Relaxed surfaces of Hf3Sn (Cmcm)

Miller indices refer to the conventional cell with roughly a = 6.5 Å, b = 10.4 Å, c = 5.1 Å. A slab's termination, or an adsorbate's site, needn't be the most stable one. Unless it was free, the lattice is the bulk crystal's, which may come from another functional.

A (110) slab (18 Hf and 6 Sn atoms), relaxed in r2SCAN:
24
Lattice="5.0798 0 0 0 6.2126 0 0 0 29.584" pbc="T T F"
Sn 3.81 3.01 7.505
Hf 3.81 6.114 7.639
Hf 1.27 1.456 8.477
Hf 1.27 4.556 8.477
Hf 3.81 1.449 10.288
Hf 3.81 4.573 10.291
Sn 1.27 3.012 11.166
Hf 1.27 6.122 11.182
Hf 3.81 3.003 12.976
Sn 3.81 6.112 12.996
Hf 1.27 1.468 13.88
Hf 1.27 4.564 13.88
Hf 3.81 1.43 15.704
Hf 3.81 4.527 15.704
Hf 1.27 2.991 16.608
Sn 1.27 6.095 16.588
Sn 3.81 2.983 18.418
Hf 3.81 6.086 18.402
Hf 1.27 1.422 19.293
Hf 1.27 4.546 19.296
Hf 3.81 1.439 21.107
Hf 3.81 4.539 21.107
Hf 1.27 6.093 21.945
Sn 1.27 2.984 22.079

A (221) slab (30 Hf and 10 Sn atoms), relaxed in r2SCAN:
40
Lattice="6.2126 0 0 2.9974 11.5251 0 0 0 24.9915" pbc="T T F"
Sn 2.993 9.968 7.396
Hf 1.532 4.13 7.617
Hf 4.54 4.117 7.617
Hf 6.093 9.805 7.599
Sn 6.137 6.786 7.831
Hf 1.605 1.007 7.924
Hf 4.596 0.998 7.929
Hf 3.035 6.927 7.862
Hf 3.066 2.832 9.942
Sn 6.176 2.854 9.882
Hf 4.549 8.614 9.916
Hf 7.659 8.622 9.911
Hf 1.536 5.529 10.239
Hf 4.587 5.518 10.244
Hf 2.995 11.344 10.253
Sn 6.098 11.278 10.295
Hf 1.502 1.538 12.339
Hf 4.656 1.548 12.334
Sn 6.14 7.311 12.285
Hf 3.028 7.256 12.35
Hf 6.182 4.269 12.641
Sn 3.07 4.214 12.707
Hf 4.554 9.977 12.658
Hf 7.708 9.987 12.652
Sn 3.112 0.248 14.697
Hf 6.215 0.181 14.738
Hf 4.623 6.007 14.747
Hf 7.674 5.997 14.753
Hf 6.144 8.693 15.049
Hf 1.551 2.903 15.08
Hf 4.661 2.911 15.076
Sn 3.034 8.671 15.109
Hf 6.175 4.598 17.13
Hf 4.614 10.527 17.063
Hf 7.605 10.518 17.068
Sn 3.073 4.739 17.161
Hf 3.117 1.72 17.392
Hf 4.67 7.409 17.375
Hf 7.678 7.395 17.375
Sn 6.217 1.557 17.595
